Relaxed surfaces of Ga5AsAlSb5 (P3m1)

Miller indices refer to the conventional cell with roughly a = 4.3 Å, c = 20.9 Å. A slab's termination, or an adsorbate's site, needn't be the most stable one. Unless it was free, the lattice is the bulk crystal's, which may come from another functional.

A (11-20) slab (5 Al, 5 As, 25 Ga and 25 Sb atoms), relaxed in r2SCAN+rVV10:
60
Lattice="7.3902 0 0 0 20.9021 0 0 0 22.8135" pbc="T T F"
Sb 2.366 5.823 6.834
Sb 4.824 9.414 6.791
Sb 7.303 12.968 6.793
Sb 2.391 16.518 6.796
Sb 4.857 20.093 6.828
As 0.008 2.511 7.233
Ga 7.109 10.454 7.549
Ga 2.203 14.004 7.546
Ga 4.631 6.908 7.567
Ga 4.674 17.566 7.56
Ga 7.137 0.158 7.664
Al 2.2 3.394 7.866
Ga 3.822 10.183 9.147
Ga 1.345 6.647 9.166
Sb 1.333 9.299 9.246
Sb 3.809 12.833 9.239
Ga 6.301 13.713 9.157
Sb 6.285 16.369 9.242
Ga 1.395 17.22 9.176
Ga 3.841 20.805 9.198
Al 6.261 3.118 9.334
Sb 6.24 5.787 9.284
Sb 1.378 19.864 9.283
As 3.83 2.374 9.386
As 0.093 2.398 11.407
Al 2.547 3.097 11.407
Sb 2.512 5.789 11.407
Ga 4.986 6.725 11.407
Sb 4.98 9.363 11.407
Ga 0.093 10.206 11.407
Sb 0.077 12.862 11.407
Ga 2.575 13.715 11.407
Sb 2.569 16.362 11.407
Ga 5.051 17.265 11.407
Sb 5.026 19.914 11.407
Ga 0.114 20.82 11.407
As 3.83 2.374 13.427
Al 6.261 3.118 13.48
Sb 6.24 5.787 13.53
Sb 1.378 19.864 13.53
Ga 1.345 6.647 13.648
Sb 1.333 9.299 13.567
Sb 3.809 12.833 13.574
Sb 6.285 16.369 13.571
Ga 1.395 17.22 13.637
Ga 3.841 20.805 13.616
Ga 3.822 10.183 13.666
Ga 6.301 13.713 13.656
Al 2.2 3.394 14.948
Ga 7.137 0.158 15.15
Ga 4.631 6.908 15.246
Ga 7.109 10.454 15.265
Ga 2.203 14.004 15.268
Ga 4.674 17.566 15.254
As 0.008 2.511 15.581
Sb 2.366 5.823 15.98
Sb 4.824 9.414 16.023
Sb 7.303 12.968 16.02
Sb 2.391 16.518 16.017
Sb 4.857 20.093 15.985

A (01-18) slab (5 Al, 5 As, 25 Ga and 25 Sb atoms), relaxed in r2SCAN+rVV10 with the first 12 atoms held:
60
Lattice="4.2667 0 0 0 36.2042 0 0 0 23.0741" pbc="T T F"
Sb 2.133 4.504 11.436
Ga 0 6.034 11.407
As 2.133 10.474 11.527
Sb 2.133 28.575 11.529
Ga 0 30.101 11.503
Sb 2.133 34.642 11.482
Ga 0 36.169 11.456
Sb 2.133 16.44 11.623
Ga 0 17.97 11.593
Sb 2.133 22.509 11.574
Ga 0 24.034 11.55
Al 0 11.883 11.667
Sb 2.133 28.324 6.916
Sb 2.133 34.404 6.876
Sb 2.133 16.2 6.968
Sb 2.133 22.245 6.966
Sb 2.133 10.152 7.074
As 2.133 4.678 7.288
Ga 0 35.719 7.618
Ga 0 17.495 7.732
Ga 0 23.554 7.714
Ga 0 29.633 7.665
Ga 0 11.459 7.82
Al 0 5.743 8
Ga 2.133 3.097 9.181
Ga 2.133 33.18 9.248
Sb 0 1.532 9.27
Ga 2.133 27.109 9.297
Sb 0 31.629 9.344
Ga 2.133 15.017 9.369
Sb 0 19.481 9.435
Ga 2.133 21.035 9.351
Sb 0 25.556 9.388
As 0 7.644 9.52
Al 2.133 8.99 9.5
Sb 0 13.455 9.495
Sb 0 1.542 13.591
Sb 0 7.551 13.576
Ga 2.133 9.11 13.608
As 0 13.436 13.611
Sb 0 31.664 13.644
Ga 2.133 3.101 13.702
Al 2.133 14.785 13.74
Sb 0 25.591 13.693
Ga 2.133 33.217 13.742
Sb 0 19.472 13.788
Ga 2.133 21.04 13.827
Ga 2.133 27.142 13.78
Ga 0 11.637 15.233
Al 0 17.243 15.219
Ga 0 5.603 15.31
Ga 0 35.779 15.306
Ga 0 23.616 15.398
Ga 0 29.698 15.359
As 2.133 16.11 15.808
Sb 2.133 10.346 15.992
Sb 2.133 4.31 16.088
Sb 2.133 28.405 16.135
Sb 2.133 34.487 16.09
Sb 2.133 22.325 16.173

A (10-11) slab (6 Al, 6 As, 30 Ga and 30 Sb atoms), relaxed in r2SCAN+rVV10 with the first 24 atoms held:
72
Lattice="8.5335 0 0 2.1334 21.2262 0 0 0 23.865" pbc="T T F"
Ga 2.133 5.563 10.779
Ga 6.4 5.563 10.779
Ga 4.267 12.747 10.798
Ga 8.533 12.747 10.798
Ga 2.133 19.939 10.818
Ga 6.4 19.939 10.818
As 4.267 1.14 11.248
As 8.533 1.14 11.248
Sb 2.133 8.159 11.238
Sb 6.4 8.159 11.238
Sb 4.267 15.346 11.257
Sb 8.533 15.346 11.257
Al 2.133 1.614 12.582
Al 6.4 1.614 12.582
Ga 4.267 8.831 12.607
Ga 8.533 8.831 12.607
Ga 2.133 16.02 12.627
Ga 6.4 16.02 12.627
Sb 2.133 4.24 13.046
Sb 6.4 4.24 13.046
Sb 4.267 11.43 13.067
Sb 8.533 11.43 13.067
Sb 2.133 18.617 13.086
Sb 6.4 18.617 13.086
Sb 4.268 9.104 7.304
Sb 8.562 9.06 7.277
Sb 2.158 16.23 7.32
Sb 6.388 16.24 7.282
As 2.12 1.935 7.677
As 6.401 1.942 7.664
Ga 5.179 6.741 7.748
Ga 7.319 13.888 7.744
Ga 7.678 6.696 7.779
Ga 9.813 13.86 7.791
Ga 7.623 21.001 7.811
Ga 5.122 20.98 7.858
Ga 2.13 9.336 8.837
Ga 6.433 9.47 8.841
Ga 8.523 16.614 8.844
Ga 4.289 16.49 8.852
Al 8.523 2.145 8.953
Al 4.267 2.287 8.964
Sb 8.548 4.831 9.413
Sb 4.249 4.918 9.404
Sb 2.148 11.992 9.43
Sb 6.388 12.07 9.425
Sb 4.251 19.122 9.476
Sb 8.551 19.192 9.463
Ga 4.305 4.671 14.519
Ga 8.488 4.821 14.533
Ga 2.165 11.855 14.537
Ga 8.565 19.066 14.533
Ga 4.229 19.202 14.549
Ga 6.362 12 14.555
As 6.405 0.331 14.718
As 2.134 0.536 14.852
Sb 4.273 7.319 14.856
Sb 2.141 14.519 14.879
Sb 8.539 7.548 14.992
Sb 6.403 14.744 15.014
Al 4.38 1.456 15.58
Al 8.425 1.47 15.574
Ga 2.256 8.595 15.867
Ga 6.29 8.618 15.85
Ga 4.156 15.838 15.855
Ga 8.656 15.818 15.866
Sb 4.937 3.629 16.928
Sb 7.873 3.657 16.904
Sb 5.733 10.899 16.946
Sb 3.599 18.127 16.948
Sb 2.806 10.877 16.963
Sb 9.205 18.107 16.963

A (11-21) slab (5 Al, 5 As, 25 Ga and 25 Sb atoms), relaxed in r2SCAN+rVV10 with the first 24 atoms held:
60
Lattice="7.3902 0 0 3.6951 21.0107 0 0 0 24.6237" pbc="T T F"
Sb 2.463 5.367 10.306
Ga 4.927 6.27 10.398
Sb 4.927 8.892 10.666
Ga 7.39 9.788 10.757
Sb 7.39 12.414 11.025
Ga 2.463 13.311 11.117
Sb 9.854 15.936 11.385
Ga 4.927 16.834 11.476
Sb 4.927 19.458 11.744
Ga 7.39 20.36 11.836
As 3.695 1.802 12.086
Al 6.159 2.497 12.157
Sb 6.159 5.15 12.428
Ga 1.232 6.053 12.52
Sb 8.622 8.676 12.788
Ga 3.695 9.571 12.879
Sb 3.695 12.197 13.147
Ga 6.159 13.094 13.239
Sb 6.159 15.72 13.507
Ga 8.622 16.617 13.599
Sb 8.622 19.241 13.866
Ga 3.695 20.143 13.959
As 7.39 1.585 14.209
Al 2.463 2.28 14.28
Sb 9.919 15.995 7.031
Sb 4.75 20.098 7.211
Ga 4.471 17.515 7.674
As 3.614 2.309 7.957
Sb 5.931 5.681 7.973
Ga 7.037 20.933 8.156
Sb 8.363 9.267 8.323
Sb 3.361 12.912 8.592
Al 5.783 3.148 8.703
Ga 8.189 6.699 8.787
Ga 3.262 10.29 9.15
Sb 6.235 16.254 9.216
Ga 8.808 16.941 9.172
Ga 5.702 13.693 9.416
Sb 8.669 19.565 9.638
Ga 3.723 20.548 9.626
As 7.436 1.975 10.093
Al 2.475 2.708 10.095
Sb 2.469 4.944 14.567
Ga 4.982 5.766 14.741
Sb 4.944 8.433 14.934
Ga 7.466 9.25 15.093
Sb 7.598 11.948 15.165
Ga 4.558 16.757 15.318
Ga 2.658 13.15 15.419
Ga 7 20.227 15.617
Al 5.75 2.429 15.796
Sb 9.644 15.696 15.941
As 3.567 1.497 16.335
Sb 4.706 19.19 16.273
Ga 8.227 5.851 16.379
Ga 3.282 9.317 16.732
Ga 5.645 12.003 16.776
Sb 5.948 4.762 17.029
Sb 8.381 8.278 17.413
Sb 3.349 11.798 17.743
